Relaxed point defects in Sc2Si2Te3S3 (P1)

Each is one defect in a periodic cell, named by the atoms that it adds and removes. Nearby atoms may have rearranged, and its site needn't be the most stable one. Unless it was free, the lattice is the bulk crystal's, which may come from another functional.

Sc in place of one Si atom (S15Sc11Si9Te15, charge +2, atomic moments summing to 0.6 μB), loosely relaxed in r2SCAN+rVV10:
50
Lattice="-6.6831 4.2333 -7.0063 -0.0143 11.3855 -0.0001 9.863 -1.4602 -7.0058" pbc="T T T"
S 2.088 4.458 -12.75
S 2.156 12.559 -12.817
Te 1.977 8.548 -12.224
Sc 3.094 2.875 -10.906
Te 7.709 2.183 -9.061
Te 1.019 6.236 -9.144
Te 7.62 6.251 -9.085
Te -2.364 7.907 -9.064
Te 4.319 7.972 -9.099
Te 4.253 11.913 -9.145
Te -2.401 11.952 -9.053
Te 0.938 2.26 -9.048
S 4.183 4.174 -8.725
S 0.796 9.936 -8.664
S -2.445 4.253 -8.589
S 7.416 9.917 -8.471
Si 6.38 4.192 -8.394
Si -0.331 4.319 -8.311
Si -3.626 9.919 -8.285
Si 2.919 9.916 -8.349
Si 9.213 9.944 -7.336
Sc 3.193 6.178 -7.092
Sc -0.096 8.02 -7.078
Sc 6.505 0.478 -7.042
Sc 3.219 2.289 -6.998
Sc -3.328 6.157 -6.955
Sc -6.653 8.032 -7.014
Sc 6.47 7.999 -7.01
Sc -0.126 11.797 -7.031
Sc -3.349 13.716 -6.934
Si -0.215 4.242 -6.053
Si 6.323 4.242 -6.124
Si 3.001 9.94 -6.082
Si -3.597 9.94 -6.023
S -1.146 2.347 -5.567
S 5.352 2.375 -5.586
S 5.314 6.079 -5.596
S 2.04 8.057 -5.602
S 2.014 11.795 -5.561
S -1.153 6.128 -5.547
S -4.573 8.059 -5.522
S -4.595 11.798 -5.533
Te 2.111 4.244 -5.154
Te -4.344 4.266 -5.097
Te -1.26 9.93 -5.132
Te 5.311 9.959 -5.145
Te 1.007 1.564 -1.755
Te 1.09 9.787 -1.843
S 0.922 5.676 -1.609
Sc 0.041 7.646 -0.128

Sc in place of one Te atom (S15Sc11Si10Te14, charge +1), loosely relaxed in r2SCAN+rVV10:
50
Lattice="-6.6831 4.2333 -7.0063 -0.0143 11.3855 -0.0001 9.863 -1.4602 -7.0058" pbc="T T T"
Sc 3.185 6.534 -13.991
Si 2.951 2.729 -13.027
S 1.95 12.258 -12.54
S 2.065 4.61 -12.415
Te 1.896 8.443 -12.154
Sc 5.481 10.871 -9.855
Te 1.03 2.232 -9.073
Te 0.975 6.277 -9.118
Te 4.358 8.19 -9.09
Te 7.346 2.053 -8.991
Te 7.557 6.165 -9.048
Te -2.31 8.007 -9.015
Te -2.371 11.905 -9.035
S 4.075 4.215 -8.652
S -2.418 4.25 -8.611
S 0.925 10.033 -8.589
Si 3.136 10.437 -8.462
S 7.414 10.016 -8.426
Si 6.188 4.203 -8.31
Si -0.263 4.262 -8.307
Si -3.67 9.944 -8.22
Sc 3.217 6.232 -7.146
Sc -0.04 8.089 -7.076
Sc -0.091 11.828 -7.067
Sc -3.357 13.767 -7.056
Sc 3.145 2.365 -6.986
Sc -3.349 6.142 -7.026
Sc 9.725 6.15 -7.021
Sc 6.455 8.035 -6.982
Sc 6.578 0.476 -6.651
Si 3.054 10.051 -6.208
Si 6.25 4.237 -6.046
Si -0.273 4.274 -6.044
Si -3.571 9.864 -5.952
S 2.098 8.142 -5.713
S -1.244 2.392 -5.556
S -1.239 6.14 -5.556
S 5.295 6.104 -5.556
S 5.241 2.386 -5.492
S -4.591 8.012 -5.48
S 2.01 11.859 -5.547
S -4.581 11.766 -5.419
Te 2.072 4.334 -5.17
Te -4.585 4.172 -5.099
Te -1.243 9.943 -5.08
Te 5.278 9.898 -5.037
Te 1.088 2.033 -2.046
Te 1.05 9.368 -2.011
S 0.871 5.681 -1.51
Si -0.198 11.418 -1.296

Sc in place of one Te atom (S15Sc11Si10Te14, charge +3), loosely relaxed in r2SCAN+rVV10:
50
Lattice="-6.6831 4.2333 -7.0063 -0.0143 11.3855 -0.0001 9.863 -1.4602 -7.0058" pbc="T T T"
Sc 3.38 6.658 -13.765
Si 2.891 2.83 -13.068
S 1.925 12.346 -12.612
S 1.986 4.734 -12.526
Te 1.957 8.529 -12.11
Te 4.361 7.924 -9.127
Te 0.999 2.295 -8.984
Te 7.617 5.968 -9
Te 1.005 6.241 -9.007
Te -2.225 8.043 -8.997
Te -2.286 11.959 -9.047
Te 4.256 12 -8.979
S 7.516 10.313 -8.731
S -2.42 4.335 -8.604
S 0.909 9.946 -8.603
S 4.21 4.157 -8.501
Si 6.39 3.719 -8.443
Si 3.04 9.862 -8.289
Si -0.293 4.273 -8.194
Si -3.573 9.997 -8.199
Sc -3.41 13.829 -7.203
Sc 3.258 6.13 -7.06
Sc 6.477 7.901 -7.088
Sc -3.287 6.238 -7.045
Sc 9.761 6.187 -7.041
Sc 0.001 8.052 -6.965
Sc -0.017 11.806 -7.048
Sc 6.491 0.632 -6.877
Sc 3.185 2.427 -6.91
Si 6.354 4.159 -6.194
Si 3.074 9.955 -6.024
Si -0.278 4.373 -5.918
Si -3.448 9.96 -5.932
S 5.413 6.05 -5.644
S 2.137 8.071 -5.529
S 2.073 11.8 -5.515
S 5.301 2.391 -5.425
S -1.362 2.474 -5.424
S -1.267 6.212 -5.444
S -4.414 8.092 -5.387
S -4.472 11.887 -5.444
Te 5.429 9.949 -5.181
Te -4.59 4.295 -5.149
Te 2.05 4.331 -5.032
Te -1.154 9.999 -5.025
Sc -3.238 13.264 -3.683
Te 1.008 9.474 -2.063
Te 1.048 2.233 -1.986
S 0.964 5.734 -1.445
Si -0.176 11.564 -1.332

Sc in place of one Te atom (S15Sc11Si10Te14, charge +5), relaxed in r2SCAN+rVV10:
50
Lattice="-6.6831 4.2333 -7.0063 -0.0143 11.3855 -0.0001 9.863 -1.4602 -7.0058" pbc="T T T"
Sc 3.398 6.569 -13.767
Si 2.995 2.767 -12.986
S 1.946 12.303 -12.578
S 2.025 4.661 -12.484
Te 2.049 8.497 -12.05
Te 7.638 6.183 -9.12
Te 4.336 8.018 -9.095
Te -2.28 11.919 -9.074
Te 1.051 2.328 -9.039
Te 0.929 6.32 -9.032
Te -2.242 8.027 -9.02
Te 4.457 12.022 -9.022
S -2.41 4.304 -8.663
S 4.024 4.312 -8.629
S 0.933 10.017 -8.599
S 7.562 10.159 -8.573
Si -3.607 9.967 -8.263
Si 3.072 9.983 -8.26
Si -0.288 4.284 -8.24
Si 5.916 4.882 -7.929
Sc -3.392 13.822 -7.243
Sc -3.29 6.172 -7.068
Sc 3.103 6.22 -7.078
Sc 9.775 6.198 -7.061
Sc 6.535 8.001 -7.116
Sc -0.013 11.894 -7.081
Sc 3.2 2.4 -6.969
Sc -0.051 8.123 -6.998
Sc 6.488 0.366 -6.735
Si 6.506 3.916 -5.992
Si -0.252 4.401 -5.963
Si -3.533 9.906 -5.995
Si 3.04 9.991 -5.997
S 5.443 5.97 -5.859
S -1.311 2.442 -5.526
S -1.254 6.23 -5.479
S 2.045 8.129 -5.524
S -4.58 11.801 -5.518
S 2.07 11.865 -5.514
S 5.331 2.27 -5.402
S -4.412 8.027 -5.389
Te -4.486 4.22 -5.117
Te 2.071 4.322 -5.06
Te 5.372 9.825 -5.059
Te -1.273 10.172 -4.973
Sc -2.93 12.643 -3.863
Te 1.046 9.419 -2.097
Te 1.002 2.171 -2.01
S 0.91 5.69 -1.439
Si -0.106 11.472 -1.246

Sc in place of one Te atom (S15Sc11Si10Te14, charge -1), loosely relaxed in r2SCAN+rVV10:
50
Lattice="-6.6831 4.2333 -7.0063 -0.0143 11.3855 -0.0001 9.863 -1.4602 -7.0058" pbc="T T T"
Si 3.312 2.829 -12.679
S 2.071 4.74 -12.591
S 2.076 12.277 -12.573
Te 1.907 8.5 -12.289
Sc 4.971 2.874 -10.392
Te 7.692 2.168 -9.176
Te 0.953 2.206 -9.082
Te 0.933 6.24 -9.097
Te 7.798 6.4 -9.112
Te 4.37 7.933 -9.089
Te -2.295 7.965 -9.065
Te -2.314 11.861 -9.087
Te 4.355 11.816 -8.963
Si 6.398 4.363 -8.726
S -2.454 4.226 -8.592
S 3.839 4.179 -8.566
S 0.817 9.895 -8.649
S 7.629 9.945 -8.451
Si -0.308 4.227 -8.312
Si 2.933 9.817 -8.339
Si -3.682 9.916 -8.317
Sc 3.18 6.137 -7.093
Sc -3.402 6.158 -7.109
Sc -0.087 11.813 -7.076
Sc -3.373 13.661 -7.119
Sc 6.662 0.453 -7.006
Sc 3.174 2.314 -6.998
Sc -0.093 7.988 -7.032
Sc 6.644 8.051 -7.006
Si 6.329 4.27 -6.398
Si -3.579 9.916 -6.054
Si 3.037 9.921 -6.067
Si -0.299 4.221 -6.048
S 5.395 2.429 -5.728
S 5.357 6.075 -5.712
S -1.277 2.344 -5.59
S -4.558 8.028 -5.573
S 2.046 8.052 -5.573
S 2.015 11.764 -5.566
S -1.341 6.057 -5.541
S -4.529 11.805 -5.541
Te -1.25 9.931 -5.161
Te 2.018 4.26 -5.111
Te 5.353 9.962 -5.136
Te 1.119 1.961 -2.028
Te 1.139 9.482 -2.003
S 0.891 5.718 -1.636
Si -0.09 11.417 -0.968
Sc -0.02 3.784 -0.064
Sc -0.001 7.662 -0.028

Sc in place of one Te atom (S15Sc11Si10Te14, charge +2, atomic moments summing to 0.6 μB), loosely relaxed in r2SCAN+rVV10:
50
Lattice="-6.6831 4.2333 -7.0063 -0.0143 11.3855 -0.0001 9.863 -1.4602 -7.0058" pbc="T T T"
Sc 3.184 6.537 -13.993
Si 2.963 2.731 -13.008
S 1.956 12.254 -12.535
S 2.085 4.617 -12.395
Te 1.896 8.445 -12.163
Sc 5.503 10.908 -9.861
Te 1.03 2.241 -9.078
Te 0.977 6.286 -9.11
Te 4.372 8.21 -9.11
Te 7.342 2.043 -8.991
Te 7.549 6.171 -9.047
Te -2.321 7.994 -9.02
Te -2.375 11.904 -9.039
S 4.068 4.215 -8.644
S -2.413 4.251 -8.611
S 0.917 10.039 -8.608
Si 3.109 10.409 -8.465
S 7.432 10 -8.415
Si 6.185 4.194 -8.313
Si -0.259 4.265 -8.304
Si -3.672 9.942 -8.228
Sc 3.208 6.219 -7.141
Sc -0.054 8.093 -7.073
Sc -0.091 11.844 -7.065
Sc -3.353 13.763 -7.068
Sc 3.13 2.386 -6.972
Sc -3.348 6.145 -7.029
Sc 9.746 6.136 -7.035
Sc 6.477 8.002 -6.962
Sc 6.605 0.48 -6.631
Si 3.047 10.051 -6.205
Si 6.249 4.223 -6.05
Si -0.282 4.284 -6.043
Si -3.575 9.858 -5.96
S 2.101 8.148 -5.713
S -1.251 2.403 -5.555
S 5.286 6.1 -5.569
S 5.235 2.375 -5.488
S -1.247 6.148 -5.547
S -4.592 8.005 -5.491
S 2.012 11.857 -5.542
S -4.583 11.762 -5.418
Te 2.062 4.349 -5.154
Te -4.576 4.16 -5.091
Te 5.279 9.891 -5.051
Te -1.247 9.955 -5.086
Te 1.073 2.029 -2.054
Te 1.042 9.377 -2.031
S 0.868 5.675 -1.523
Si -0.185 11.417 -1.273

Sc in place of one Te atom (S15Sc11Si10Te14, charge +4, atomic moments summing to 0.6 μB), relaxed in r2SCAN+rVV10:
50
Lattice="-6.6831 4.2333 -7.0063 -0.0143 11.3855 -0.0001 9.863 -1.4602 -7.0058" pbc="T T T"
Sc 3.4 6.581 -13.77
Si 2.994 2.772 -12.993
S 1.946 12.312 -12.569
S 2.019 4.67 -12.504
Te 2.052 8.504 -12.046
Te 7.643 6.184 -9.119
Te 4.327 8.01 -9.092
Te -2.285 11.916 -9.067
Te 1.047 2.331 -9.023
Te 0.935 6.317 -9.032
Te -2.244 8.026 -9.026
Te 4.452 12.026 -9.031
S -2.421 4.288 -8.657
S 4.03 4.316 -8.632
S 0.927 10.017 -8.598
S 7.563 10.137 -8.574
Si -3.609 9.964 -8.259
Si 3.067 9.985 -8.268
Si -0.3 4.291 -8.231
Si 5.918 4.895 -7.915
Sc -3.404 13.795 -7.194
Sc -3.289 6.159 -7.077
Sc 3.113 6.22 -7.082
Sc 6.536 8.001 -7.122
Sc -0.024 11.894 -7.072
Sc 3.207 2.412 -6.975
Sc 9.778 6.21 -7.049
Sc -0.049 8.117 -7.007
Sc 6.481 0.358 -6.765
Si 6.501 3.916 -5.978
Si -0.244 4.402 -5.952
Si -3.532 9.909 -5.992
Si 3.036 9.993 -6.003
S 5.452 5.966 -5.855
S -1.31 2.453 -5.523
S -1.255 6.235 -5.49
S 2.045 8.129 -5.525
S -4.59 11.795 -5.516
S 2.069 11.866 -5.516
S 5.331 2.252 -5.414
S -4.407 8.025 -5.394
Te -4.494 4.24 -5.108
Te 2.089 4.331 -5.066
Te 5.366 9.828 -5.064
Te -1.262 10.147 -4.979
Sc -2.915 12.633 -3.874
Te 1.055 9.432 -2.09
Te 1.007 2.177 -2.008
S 0.91 5.692 -1.448
Si -0.105 11.472 -1.253

Sc in place of one S atom (S14Sc11Si10Te15, charge +1), loosely relaxed in r2SCAN+rVV10:
50
Lattice="-6.6831 4.2333 -7.0063 -0.0143 11.3855 -0.0001 9.863 -1.4602 -7.0058" pbc="T T T"
Sc 3.184 10.46 -13.898
Si 2.757 3.117 -12.579
S 1.971 12.334 -12.522
Te 1.963 8.311 -12.176
Sc 3.526 5.346 -10.942
Te 4.196 11.879 -9.195
Te 7.629 2.174 -9.109
Te 1.022 6.119 -9.135
Te 4.361 7.911 -9.097
Te 0.943 13.563 -9.098
Te 7.701 6.215 -9.027
Te -2.314 7.97 -9.029
Te -2.35 11.954 -8.984
S 4.223 4.225 -8.679
S 0.796 9.876 -8.671
S -2.464 4.216 -8.611
S 7.493 9.907 -8.512
Si 2.916 9.877 -8.377
Si -0.338 4.15 -8.309
Si 6.409 4.21 -8.337
Si -3.602 9.949 -8.192
Sc 6.306 0.387 -7.252
Sc 3.121 2.264 -7.088
Sc -3.408 6.133 -7.062
Sc 3.242 6.158 -7.017
Sc -0.101 8.003 -7.049
Sc 6.61 7.963 -6.959
Sc -0.126 11.791 -7.035
Sc -3.39 13.741 -6.938
Si 6.296 4.13 -6.07
Si 3.034 9.895 -6.107
Si -0.268 4.222 -6.047
Si -3.575 9.978 -5.907
S 5.302 2.258 -5.651
S -1.231 6.093 -5.572
S -4.663 8.032 -5.571
S 2.053 8.025 -5.595
S 2.051 11.753 -5.605
S -1.224 2.355 -5.512
S 5.358 6.001 -5.541
S -4.558 11.826 -5.416
Te 2.08 4.218 -5.176
Te 5.355 9.916 -5.173
Te -4.567 4.376 -5.062
Te -1.206 9.901 -5.083
Te 1.067 1.951 -2.037
Te 1.011 9.555 -1.777
S 0.977 5.845 -1.632
Si -0.289 11.543 -0.871
Sc 0.064 3.958 -0.285

Sc in place of one S atom (S14Sc11Si10Te15, charge +3), loosely relaxed in r2SCAN+rVV10:
50
Lattice="-6.6831 4.2333 -7.0063 -0.0143 11.3855 -0.0001 9.863 -1.4602 -7.0058" pbc="T T T"
Si 2.989 2.739 -12.993
S 2.022 12.265 -12.475
S 2.077 4.665 -12.419
Te 1.827 8.472 -12.316
Sc 3.906 5.381 -10.666
Te 7.503 2.309 -9.057
Te 1.143 2.199 -9.001
Te 1.21 6.122 -8.993
Te 7.698 6.261 -9.029
Te -2.269 7.911 -9.033
Te 4.377 7.899 -9.002
Te 4.274 11.848 -8.998
Te -2.314 11.898 -9.002
Si 5.993 4.387 -8.672
S -2.379 4.193 -8.577
S 0.802 9.853 -8.6
S 7.496 9.967 -8.519
Si -0.232 4.151 -8.259
Si 2.906 9.874 -8.259
Si -3.593 9.888 -8.224
Sc -3.345 6.091 -7.084
Sc 6.502 0.486 -7.037
Sc -0.116 7.997 -6.991
Sc 6.627 8.012 -6.976
Sc -6.658 11.849 -7.018
Sc -0.13 11.777 -7.018
Sc -3.344 13.682 -6.977
Sc 3.124 2.035 -6.791
Sc 3.205 6.308 -6.748
Si 6.185 4.27 -6.359
Si -0.245 4.203 -5.998
Si 3.023 9.845 -5.981
Si -3.586 9.985 -5.948
S 5.331 2.391 -5.628
S -1.222 2.33 -5.506
S -1.252 6.066 -5.536
S 5.378 6.115 -5.519
S -4.651 8.043 -5.546
S 1.972 8.039 -5.395
S 1.958 11.65 -5.419
S -4.578 11.815 -5.446
Te 2.103 4.199 -5.111
Te -1.264 9.891 -5.059
Te 5.353 9.926 -5.104
Te -4.582 4.321 -4.984
Te 1.067 2.009 -2.051
Te 1.114 9.444 -1.964
S 0.981 5.722 -1.631
Si -0.233 11.425 -1.243
Sc -0.081 3.886 -0.201

Sc in place of one S atom (S14Sc11Si10Te15, charge +5), loosely relaxed in r2SCAN+rVV10:
50
Lattice="-6.6831 4.2333 -7.0063 -0.0143 11.3855 -0.0001 9.863 -1.4602 -7.0058" pbc="T T T"
Si 3.026 2.791 -13.042
S 1.969 4.685 -12.574
S 2.092 12.297 -12.489
Te 2.112 8.388 -12.144
Sc 3.244 5.606 -10.515
Te 7.494 2.161 -9.223
Te 1.082 2.174 -9.098
Te 4.381 7.929 -9.055
Te -2.216 7.979 -9.126
Te 4.27 11.893 -9.114
Te 0.965 6.218 -8.99
Te 7.731 6.219 -9.044
S -2.373 4.115 -8.751
Te -2.368 11.815 -8.749
S 4.233 4.296 -8.56
S 0.828 9.906 -8.59
S 7.496 9.904 -8.578
Si -0.253 4.101 -8.31
Si 6.44 4.238 -8.299
Si 2.949 9.923 -8.311
Si -3.754 9.668 -8.192
Sc -3.194 5.988 -7.363
Sc 6.41 0.365 -7.095
Sc 3.223 2.264 -6.993
Sc 6.667 7.974 -6.97
Sc -6.614 11.899 -6.999
Sc -0.057 8.088 -6.935
Sc 0.02 11.851 -6.926
Sc -3.392 13.841 -6.923
Sc 3.318 6.196 -6.833
Si -3.097 10.712 -6.299
Si 6.387 4.136 -6.02
Si -0.23 4.255 -6.046
Si 3.079 9.894 -6.039
S -1.268 6.116 -5.633
S 5.381 2.3 -5.549
S -1.213 2.402 -5.527
S 5.493 6.037 -5.48
S 2.057 8.055 -5.486
S 2.154 11.78 -5.503
S -4.497 12.05 -5.445
Te 2.087 4.235 -5.123
Te -4.549 4.67 -5.111
Te 5.393 9.837 -5.117
Te -1.162 9.999 -4.98
Te 1.094 2.022 -2.102
Te 1.141 9.449 -2.003
S 0.884 5.71 -1.62
Si -0.229 11.422 -1.293
Sc -0.28 3.815 -0.358

Sc in place of one S atom (S14Sc11Si10Te15, charge -1), loosely relaxed in r2SCAN+rVV10:
50
Lattice="-6.6831 4.2333 -7.0063 -0.0143 11.3855 -0.0001 9.863 -1.4602 -7.0058" pbc="T T T"
Si 2.955 2.851 -13.026
S 2 4.727 -12.518
S 1.98 12.361 -12.536
Te 1.917 8.5 -12.253
Sc 5.241 5.757 -10.701
Te 0.931 2.201 -9.056
Te 7.738 2.193 -9.103
Te 0.913 6.251 -9.058
Te 7.775 6.39 -9.118
Te 4.304 11.946 -9.141
Te 4.295 8.032 -9.032
Te -2.317 8.002 -8.944
S 4.022 4.311 -8.713
Si 6.338 4.263 -8.701
Te -2.417 11.762 -8.747
S -2.43 4.111 -8.564
S 0.815 9.945 -8.628
S 7.531 9.973 -8.613
Si -0.296 4.212 -8.26
Si 2.918 10.039 -8.332
Si -3.695 9.779 -7.756
Sc -3.286 6.019 -7.164
Sc 6.533 0.491 -7.102
Sc 3.179 2.367 -7.136
Sc 3.185 6.157 -7.109
Sc 6.582 8.06 -7.081
Sc -0.089 8.047 -6.974
Sc -0.114 11.819 -6.96
Sc -6.602 11.901 -6.966
Sc -3.398 13.626 -6.835
Si 6.342 4.28 -6.387
Si 3.038 9.943 -6.064
Si -0.246 4.221 -5.995
S 5.361 2.44 -5.768
S 5.387 6.118 -5.752
S 2.096 8.066 -5.562
S 2.084 11.813 -5.551
S -1.264 6.086 -5.514
Si -3.836 9.494 -5.456
S -4.618 11.808 -5.492
S -1.199 2.361 -5.444
Te 5.372 9.96 -5.187
Te 2.104 4.269 -5.137
Te -4.575 4.399 -5.06
Te -1.248 9.892 -5.14
Te 1.145 2.009 -2.048
Te 1.182 9.461 -1.976
S 0.953 5.714 -1.491
Si -0.192 11.424 -1.278
Sc -0.042 3.816 -0.099

Sc in place of one S atom (S14Sc11Si10Te15, charge +2, atomic moments summing to 0.6 μB), loosely relaxed in r2SCAN+rVV10:
50
Lattice="-6.6831 4.2333 -7.0063 -0.0143 11.3855 -0.0001 9.863 -1.4602 -7.0058" pbc="T T T"
Sc 3.188 10.453 -13.898
Si 2.747 3.092 -12.584
S 1.969 12.322 -12.507
Te 1.968 8.292 -12.182
Sc 3.517 5.387 -10.931
Te 4.195 11.883 -9.192
Te 0.975 2.178 -9.095
Te 7.629 2.165 -9.113
Te 1.021 6.125 -9.125
Te 4.358 7.915 -9.091
Te 7.696 6.213 -9.018
Te -2.316 7.964 -9.046
Te -2.356 11.962 -8.996
S 4.222 4.237 -8.679
S 0.794 9.876 -8.664
S -2.457 4.21 -8.603
S 7.489 9.901 -8.51
Si 2.914 9.881 -8.376
Si -0.327 4.148 -8.308
Si 6.409 4.202 -8.333
Si -3.599 9.95 -8.216
Sc 6.305 0.382 -7.252
Sc 3.127 2.267 -7.074
Sc -3.384 6.125 -7.073
Sc 3.253 6.16 -7
Sc -0.101 8.003 -7.044
Sc 6.602 7.97 -6.952
Sc -0.127 11.794 -7.04
Sc -3.387 13.737 -6.939
Si 6.297 4.122 -6.068
Si 3.025 9.899 -6.108
Si -0.265 4.219 -6.047
Si -3.568 9.989 -5.935
S 5.304 2.252 -5.644
S -1.235 6.092 -5.572
S -4.641 8.043 -5.583
S 2.046 8.033 -5.584
S 2.036 11.755 -5.598
S -1.226 2.353 -5.518
S 5.368 6 -5.534
S -4.556 11.822 -5.409
Te 2.078 4.22 -5.167
Te 5.342 9.92 -5.169
Te -4.591 4.381 -5.056
Te -1.221 9.901 -5.078
Te 1.074 1.941 -2.034
Te 1.005 9.555 -1.781
S 0.977 5.855 -1.654
Si -0.294 11.535 -0.878
Sc 0.074 3.964 -0.311

Sc in place of one S atom (S14Sc11Si10Te15, charge +4, atomic moments summing to 0.6 μB), loosely relaxed in r2SCAN+rVV10:
50
Lattice="-6.6831 4.2333 -7.0063 -0.0143 11.3855 -0.0001 9.863 -1.4602 -7.0058" pbc="T T T"
Si 3.026 2.761 -13.048
S 1.951 4.635 -12.586
S 2.086 12.276 -12.497
Te 2.103 8.367 -12.137
Sc 3.312 5.66 -10.651
Te 7.528 2.183 -9.175
Te 1.068 2.181 -9.073
Te -2.22 7.973 -9.127
Te 4.273 11.902 -9.099
Te 0.983 6.226 -9.005
Te 7.713 6.221 -9.037
Te 4.402 7.965 -9.037
S -2.366 4.148 -8.724
Te -2.363 11.811 -8.749
S 4.233 4.3 -8.583
S 0.832 9.916 -8.586
S 7.503 9.902 -8.582
Si -0.245 4.134 -8.307
Si 6.429 4.237 -8.279
Si 2.953 9.933 -8.304
Si -3.766 9.652 -8.19
Sc -3.228 6.015 -7.331
Sc 6.429 0.39 -7.101
Sc 3.226 2.289 -6.997
Sc 6.645 7.982 -6.97
Sc -0.049 8.061 -6.964
Sc -6.627 11.869 -7.004
Sc 3.31 6.194 -6.87
Sc 0.01 11.853 -6.926
Sc -3.387 13.848 -6.931
Si -3.116 10.694 -6.306
Si 6.38 4.16 -6.002
Si -0.238 4.26 -6.045
Si 3.072 9.904 -6.034
S -1.269 6.124 -5.623
S 5.377 2.311 -5.549
S -1.215 2.41 -5.515
S 5.467 6.06 -5.477
S 2.06 8.057 -5.496
S 2.145 11.792 -5.505
S -4.499 12.038 -5.46
Te 2.082 4.253 -5.122
Te -4.552 4.618 -5.104
Te 5.387 9.862 -5.115
Te -1.173 9.972 -5.002
Te 1.094 1.991 -2.111
Te 1.14 9.425 -2.008
S 0.873 5.683 -1.606
Si -0.226 11.401 -1.296
Sc -0.203 3.764 -0.28

Si in place of one Sc atom (S15Sc9Si11Te15, charge +1), relaxed in r2SCAN+rVV10:
50
Lattice="-6.6831 4.2333 -7.0063 -0.0143 11.3855 -0.0001 9.863 -1.4602 -7.0058" pbc="T T T"
Si 2.921 2.764 -12.89
S 1.988 12.195 -12.54
Te 2.135 8.28 -12.364
S 1.881 4.495 -12.31
Te 7.612 6.242 -9.066
Te -2.267 7.937 -9.057
Te -2.3 11.954 -9.082
Te 1.034 2.244 -9.013
Te 7.721 2.26 -9.011
Te 1.038 6.226 -9.024
Te 4.323 7.935 -9.032
Te 4.344 11.906 -8.994
S 4.192 4.195 -8.58
S -2.426 4.263 -8.578
S 0.887 9.914 -8.594
S 7.452 9.933 -8.546
Si -3.553 9.947 -8.357
Si -0.278 4.242 -8.269
Si 6.322 4.236 -8.321
Si 3.019 9.921 -8.241
Sc 3.25 2.284 -6.984
Sc -3.337 6.142 -7.004
Sc 3.262 6.122 -7.003
Sc -0.06 8.009 -7.014
Sc 6.519 8.009 -6.987
Sc -0.073 11.818 -7.033
Sc -3.381 13.744 -7.014
Sc 6.618 0.419 -6.908
Si 6.378 4.185 -6.059
Si -3.656 9.97 -6.104
Si -0.27 4.219 -6.009
Si 3.004 9.903 -5.981
S -4.809 8.137 -5.81
S -4.601 11.832 -5.583
S -1.251 2.343 -5.535
S 5.394 2.349 -5.511
S 5.437 6.042 -5.505
S -1.252 6.091 -5.505
S 2.037 8.019 -5.511
S 2.013 11.77 -5.487
Te 2.065 4.222 -5.115
Te -4.554 4.258 -5.095
Te -1.352 9.898 -5.145
Te 5.328 9.923 -5.09
Te 1.066 9.549 -2.055
Te 1.008 2.096 -1.875
S 0.949 5.753 -1.732
Si -0.31 11.437 -1.142
Si 0.098 4.148 -0.416
Sc -0.009 7.702 -0.084

Si in place of one Sc atom (S15Sc9Si11Te15, charge +3), loosely relaxed in r2SCAN+rVV10:
50
Lattice="-6.6831 4.2333 -7.0063 -0.0143 11.3855 -0.0001 9.863 -1.4602 -7.0058" pbc="T T T"
Si 2.912 2.753 -13.111
S 1.775 4.586 -12.788
S 1.963 12.25 -12.634
Te 2.016 8.522 -12.152
Te 0.454 6.565 -9.168
Te -2.374 7.69 -9.157
Te 1.056 2.407 -9.052
Te 7.622 6.121 -9.106
Te 4.182 7.857 -9.065
Te -2.227 11.94 -9.067
Te 4.384 11.886 -9.014
Te 7.541 2.158 -8.907
S 7.484 9.915 -8.73
S -2.538 4.209 -8.572
S 4.112 4.274 -8.537
S 0.832 9.95 -8.476
Si -0.405 4.301 -8.291
Si 2.99 9.919 -8.294
Si -3.505 9.959 -8.292
Si 6.243 4.235 -8.209
Si 6.663 0.138 -7.385
Sc 6.565 7.964 -7.091
Sc -6.666 8.048 -6.992
Sc -0.033 11.953 -6.995
Sc -3.414 13.682 -6.992
Sc 3.297 2.359 -6.931
Sc -3.412 6.089 -6.925
Sc 3.382 6.173 -6.872
Sc 0.032 8.12 -6.69
Si 6.334 4.244 -5.952
Si -0.306 4.325 -6.02
Si -3.574 9.912 -6.021
Si 3.098 10.015 -6.033
S -4.585 11.763 -5.561
S -1.261 2.444 -5.529
S -1.293 6.171 -5.459
S 5.44 6.195 -5.478
S -4.551 8.049 -5.522
S 2.088 11.833 -5.478
S 5.311 2.471 -5.433
S 2.213 8.107 -5.441
Te 5.527 10.152 -5.332
Te -4.665 4.245 -5.093
Te 2.028 4.317 -5.135
Te -1.265 10.049 -5.069
Te 1.05 2.059 -2.08
Te 1.099 9.377 -2.105
S 1.032 5.622 -1.641
Si -0.18 11.367 -1.358
Sc 0.012 7.582 -0.093

Si in place of one Sc atom (S15Sc9Si11Te15, charge -1), relaxed in r2SCAN+rVV10:
50
Lattice="-6.6831 4.2333 -7.0063 -0.0143 11.3855 -0.0001 9.863 -1.4602 -7.0058" pbc="T T T"
Si 2.904 2.78 -12.979
S 1.98 12.237 -12.553
S 1.87 4.531 -12.408
Te 1.993 8.508 -12.118
Te 7.604 2.239 -9.075
Te -2.275 7.95 -9.067
Te 4.327 7.944 -9.052
Te -2.317 11.931 -9.059
Te 1.041 2.253 -9.043
Te 1.005 6.218 -9.048
Te 7.616 6.213 -9.04
Te 4.315 11.905 -9.048
S -2.424 4.225 -8.595
S 4.184 4.225 -8.585
S 0.853 9.909 -8.603
S 7.474 9.92 -8.584
Si -0.292 4.226 -8.283
Si 6.326 4.208 -8.278
Si -3.601 9.924 -8.307
Si 2.992 9.925 -8.296
Sc 3.249 6.131 -7.055
Sc -3.398 6.152 -7.055
Sc -0.081 11.822 -7.062
Sc 6.599 0.457 -7.011
Sc 3.251 2.311 -7.023
Sc 9.84 6.122 -7.013
Sc -0.075 8.003 -7.024
Sc 6.53 8.009 -7.005
Sc -3.409 13.718 -7.021
Si -3.584 9.912 -6.052
Si -0.279 4.225 -6.028
Si 6.375 4.232 -6.02
Si 3.007 9.914 -6.035
S -1.255 2.348 -5.557
S 2.038 8.033 -5.554
S -4.593 8.068 -5.633
S 5.366 2.366 -5.54
S -1.269 6.087 -5.542
S 5.343 6.099 -5.545
S -4.562 11.78 -5.546
S 2.032 11.788 -5.547
Te 2.056 4.243 -5.145
Te -4.586 4.256 -5.143
Te -1.244 9.935 -5.147
Te 5.324 9.948 -5.135
Te 1.109 1.977 -2.059
Te 1.052 9.433 -2.004
S 0.947 5.674 -1.617
Si -0.259 11.429 -1.224
Si 0.093 3.887 -0.201
